Relaxed surfaces of TmScO3 (R-3)

Miller indices refer to the conventional cell with roughly a = 5.5 Å, c = 14.6 Å. A slab's termination, or an adsorbate's site, needn't be the most stable one. Unless it was free, the lattice is the bulk crystal's, which may come from another functional.

A (01-12) slab (18 O, 6 Sc and 6 Tm atoms), relaxed in r2SCAN:
30
Lattice="5.4864 0 0 0 5.7915 0 0 0 25.7026" pbc="T T F"
O 1.816 0.861 7.836
O 0.787 3.721 7.765
Tm 2.631 4.666 8.031
Sc 0.15 1.843 8.188
O 4.36 0.242 8.745
O 3.858 3.022 8.869
Sc 2.795 1.435 9.64
Tm 5.44 4.432 9.717
O 0.867 2.217 10.05
O 2.026 5.098 10.074
O 3.507 1.192 11.598
O 4.608 4.109 11.72
Tm 5.481 2.014 12.001
Sc 2.743 4.968 12.021
O 1.621 3.41 12.825
O 1.122 0.377 12.878
Tm 2.749 1.773 13.702
Sc 0.001 4.61 13.682
O 3.622 5.47 13.982
O 4.722 2.595 14.105
O 0.717 4.481 15.629
O 1.876 1.57 15.653
Tm 2.79 5.147 15.985
Sc 5.435 2.352 16.063
O 4.372 0.765 16.833
O 3.869 3.545 16.958
Sc 2.593 1.944 17.515
Tm 0.112 4.912 17.672
O 1.956 0.066 17.938
O 0.927 2.926 17.867

A (11-20) slab (24 O, 8 Sc and 8 Tm atoms), relaxed in r2SCAN:
40
Lattice="5.7915 0 0 0.5941 7.9555 0 0 0 25.7704" pbc="T T F"
O 0.868 2.848 8.016
O 3.922 4.812 7.965
O 2.482 7.245 8.369
Tm 1.905 4.759 8.734
Tm 4.677 2.993 8.758
Sc 1.86 1.228 8.924
Sc 4.321 6.622 8.879
O 3.981 0.86 9.229
O 6.115 5.845 9.845
O 2.613 3.081 9.911
O 3.395 5.815 10.486
O 0.984 0.899 10.695
O 5.322 3.229 10.755
Tm 4.596 1.193 11.423
Tm 1.723 6.788 11.409
Sc 1.484 2.869 11.607
Sc 4.983 5.092 11.586
O 5.414 7.137 12.284
O 1.21 4.769 12.36
O 3.034 2.022 12.678
O 0.159 1.956 13.092
O 2.576 7.164 13.41
O 4.165 4.796 13.487
Sc 1.708 1.109 14.163
Sc 4.595 6.842 14.185
Tm 4.389 2.785 14.347
Tm 2.064 5.145 14.362
O 3.662 0.749 15.016
O 2.209 3.079 15.076
O 6.184 6.118 15.285
O 0.58 0.896 15.859
O 3.464 6.088 15.926
O 5.003 3.118 16.542
Sc 1.332 2.75 16.846
Sc 5.257 5.311 16.891
Tm 4.307 0.985 17.012
Tm 1.882 7.174 17.036
O 1.305 4.688 17.402
O 2.325 1.13 17.754
O 5.657 7.121 17.806

A (02-21) slab (30 O, 10 Sc and 10 Tm atoms), relaxed in r2SCAN:
50
Lattice="5.4864 0 0 -2.7432 9.8255 0 0 0 26.3678" pbc="T T F"
O 3.686 0.743 7.544
O -2.155 8.53 7.85
Tm -0.1 8.827 8.098
O 0.633 2.478 8.341
Sc 2.576 2.149 8.396
O -0.827 5.866 8.94
Tm 5.35 0.42 9.047
Sc 2.937 6.901 9.089
O 2.026 0.541 9.509
O 1.245 8.134 9.511
Tm 0.008 3.972 9.759
O 3.54 2.96 9.927
O 1.718 5.458 10.071
O -1.643 7.837 10.561
Sc 0.117 6.837 10.66
O 4.688 0.558 11.152
Sc 2.749 1.279 11.349
O 1.161 2.791 11.388
Tm 2.76 4.379 11.643
O -0.662 5.132 11.711
Tm 2.734 8.561 12.23
O 0.865 7.453 12.472
O 1.64 0.243 12.665
Sc 0.01 1.783 12.774
O 3.588 2.602 12.787
O 1.898 4.926 13.581
Sc -0.01 5.744 13.594
O -1.64 7.284 13.703
O 4.621 0.075 13.896
Tm 0.009 8.792 14.138
O 0.662 2.396 14.657
Tm 2.727 3.149 14.725
O -1.161 4.736 14.98
Sc 2.738 6.249 15.019
O 0.799 6.97 15.216
Sc -0.117 0.691 15.707
O -1.1 9.516 15.807
O 3.769 2.07 16.297
O 1.946 4.568 16.44
Tm -0.008 3.556 16.609
O 3.46 6.987 16.859
O 1.498 9.219 16.857
Sc 2.55 0.627 17.279
Tm 0.136 7.108 17.321
O 0.827 1.662 17.427
O -0.633 5.05 18.027
Sc 2.911 5.378 17.972
Tm 2.843 8.527 18.27
O -0.588 8.823 18.518
O 1.8 6.784 18.824

A (10-11) slab (18 O, 6 Sc and 6 Tm atoms), relaxed in r2SCAN:
30
Lattice="5.4864 0 0 -2.7432 5.1006 0 0 0 28.488" pbc="T T F"
O -1.76 4.917 8.397
Sc -0.221 1.399 8.524
O 3.287 1.612 8.491
O 0.575 3.027 9.368
Tm 2.706 3.42 9.447
Tm 2.656 0.013 9.989
O 4.811 0.551 10.273
O -1.489 3.545 11.116
Sc 0.027 2.1 11.503
O 2.011 1.363 11.601
O 0.998 3.861 12.105
Sc 2.787 3.135 12.718
O 4.423 1.704 13.174
Tm 2.756 0.15 13.426
O -1.943 4.49 14.076
O 1.943 2.086 14.412
Tm -0.013 1.326 15.062
O 1.063 4.872 15.314
Sc 2.699 3.441 15.77
O -0.998 2.715 16.383
O 0.732 0.112 16.887
Sc -0.027 4.476 16.985
O 1.489 3.031 17.372
O 3.419 0.924 18.215
Tm 0.088 1.463 18.499
Tm 2.78 3.156 19.041
O -0.575 3.549 19.12
Sc 2.964 0.076 19.964
O 2.199 4.964 19.997
O 1.76 1.659 20.091
